Relaxed surfaces of NaSnNi2Te2 (P63/mmc)

Miller indices refer to the conventional cell with roughly a = 4.0 Å, c = 18.7 Å. A slab's termination, or an adsorbate's site, needn't be the most stable one. Unless it was free, the lattice is the bulk crystal's, which may come from another functional.

A (0001) slab (4 Na, 8 Ni, 4 Sn and 8 Te atoms), relaxed in r2SCAN:
24
Lattice="3.9581 0 0 0 6.8556 0 0 0 33.9594" pbc="T T F"
Na 0 0.016 7.814
Te 1.979 1.164 9.713
Te 0 4.548 9.685
Ni 0 2.289 10.879
Ni 1.979 5.707 10.881
Sn 1.979 3.442 12.198
Sn 0 6.837 12.194
Ni 0 2.284 13.503
Ni 1.979 5.714 13.525
Te 1.979 1.148 14.698
Te 0 4.565 14.705
Na 0 0.004 16.974
Na 1.979 3.424 16.986
Te 0 2.28 19.261
Te 1.979 5.719 19.254
Ni 0 4.57 20.434
Ni 1.979 1.144 20.456
Sn 1.979 3.447 21.765
Sn 0 6.842 21.761
Ni 1.979 1.139 23.081
Ni 0 4.576 23.079
Te 0 2.264 24.246
Te 1.979 5.735 24.275
Na 1.979 3.412 26.145

A (0001) slab with H added as an adsorbate (1 H, 8 Na, 16 Ni, 8 Sn and 16 Te atoms), relaxed in r2SCAN with the first 26 atoms held:
49
Lattice="3.9581 6.8556 0 -3.9581 6.8556 0 0 0 33.9594" pbc="T T F"
Na 0 0.016 6.564
Na 0 6.872 6.564
Te 0 4.548 8.435
Te 0 11.404 8.435
Te -1.979 8.02 8.463
Te 1.979 8.02 8.463
Ni 0 2.289 9.629
Ni -1.979 5.707 9.631
Ni 1.979 5.707 9.631
Ni 0 9.145 9.629
Sn -1.979 3.442 10.948
Sn 1.979 3.442 10.948
Sn 0 6.837 10.944
Sn 0 13.693 10.944
Ni 0 2.284 12.253
Ni -1.979 5.714 12.275
Ni 1.979 5.714 12.275
Ni 0 9.139 12.253
Te -1.979 8.004 13.448
Te 1.979 8.004 13.448
Te 0 4.565 13.455
Te 0 11.421 13.455
Na 0 0.004 15.724
Na 0 6.859 15.724
Na -1.979 10.28 15.736
Na 1.979 10.28 15.736
Te 0 2.278 18.008
Te -1.979 5.714 18.002
Te 1.979 5.714 18.002
Te 0 9.132 18.005
Ni 0 4.566 19.188
Ni -1.98 7.995 19.204
Ni 1.98 7.995 19.204
Ni 0 11.422 19.185
Sn 0 6.844 20.544
Sn -1.976 10.286 20.545
Sn 1.976 10.286 20.545
Sn 0 13.705 20.545
Ni 0 4.565 21.826
Ni -1.963 7.994 21.843
Ni 1.963 7.994 21.843
Ni 0 11.429 21.822
Te 0 2.263 22.995
Te -1.981 5.708 23.032
Te 1.981 5.708 23.032
Te 0 9.168 23.076
Na -1.671 3.578 25.438
Na 1.671 3.578 25.438
H 0 3.726 26.602

A (0001) slab with H added as an adsorbate (1 H, 8 Na, 16 Ni, 8 Sn and 16 Te atoms), relaxed in r2SCAN with the first 26 atoms held:
49
Lattice="3.9581 6.8556 0 -3.9581 6.8556 0 0 0 33.9594" pbc="T T F"
Na 0 0.016 6.564
Na 0 6.872 6.564
Te 0 4.548 8.435
Te 0 11.404 8.435
Te -1.979 8.02 8.463
Te 1.979 8.02 8.463
Ni 0 2.289 9.629
Ni -1.979 5.707 9.631
Ni 1.979 5.707 9.631
Ni 0 9.145 9.629
Sn -1.979 3.442 10.948
Sn 1.979 3.442 10.948
Sn 0 6.837 10.944
Sn 0 13.693 10.944
Ni 0 2.284 12.253
Ni -1.979 5.714 12.275
Ni 1.979 5.714 12.275
Ni 0 9.139 12.253
Te -1.979 8.004 13.448
Te 1.979 8.004 13.448
Te 0 4.565 13.455
Te 0 11.421 13.455
Na 0 0.004 15.724
Na 0 6.859 15.724
Na -1.979 10.28 15.736
Na 1.979 10.28 15.736
Te -0.001 2.299 18.007
Te -1.962 5.708 18.002
Te 1.963 5.708 18.003
Te 0 9.136 18
Ni 0 4.569 19.237
Ni -1.979 7.999 19.182
Ni 1.978 7.999 19.182
Ni 0.001 11.419 19.165
Sn -0.001 13.692 20.447
Sn -1.98 3.432 20.496
Sn -0.001 6.865 20.487
Sn -1.975 10.287 20.496
Ni -1.984 7.996 21.801
Ni 1.983 7.995 21.8
Ni 0.002 11.39 21.789
Ni 0.003 4.616 21.905
Te -0.001 2.24 22.979
Te -2.1 5.781 23.029
Te 2.089 5.771 23.017
Te 0 9.091 22.984
H -0.057 5.143 23.294
Na -1.977 10.263 24.858
Na 1.972 10.253 24.862

A (0001) slab (8 Na, 16 Ni, 8 Sn and 16 Te atoms), relaxed in r2SCAN with the first 26 atoms held:
48
Lattice="3.9581 6.8556 0 -3.9581 6.8556 0 0 0 33.9594" pbc="T T F"
Na 0 0.016 6.564
Na 0 6.872 6.564
Te 0 4.548 8.435
Te 0 11.404 8.435
Te -1.979 8.02 8.463
Te 1.979 8.02 8.463
Ni 0 2.289 9.629
Ni -1.979 5.707 9.631
Ni 1.979 5.707 9.631
Ni 0 9.145 9.629
Sn -1.979 3.442 10.948
Sn 1.979 3.442 10.948
Sn 0 6.837 10.944
Sn 0 13.693 10.944
Ni 0 2.284 12.253
Ni -1.979 5.714 12.275
Ni 1.979 5.714 12.275
Ni 0 9.139 12.253
Te -1.979 8.004 13.448
Te 1.979 8.004 13.448
Te 0 4.565 13.455
Te 0 11.421 13.455
Na 0 0.004 15.724
Na 0 6.859 15.724
Na -1.979 10.28 15.736
Na 1.979 10.28 15.736
Te 0 2.281 18.009
Te -1.979 5.718 18.003
Te 1.979 5.718 18.003
Te 0 9.136 18.009
Ni 0 4.569 19.183
Ni -1.979 8 19.202
Ni 1.979 8 19.202
Ni 0 11.424 19.183
Sn -1.979 3.445 20.516
Sn 1.979 3.445 20.516
Sn 0 6.84 20.511
Sn 0 13.696 20.511
Ni 0 4.576 21.832
Ni -1.979 7.995 21.829
Ni 1.979 7.995 21.829
Ni 0 11.433 21.832
Te 0 2.262 23
Te -1.979 5.739 23.026
Te 1.979 5.739 23.026
Te 0 9.119 22.998
Na -1.979 3.427 24.897
Na 1.979 3.427 24.897
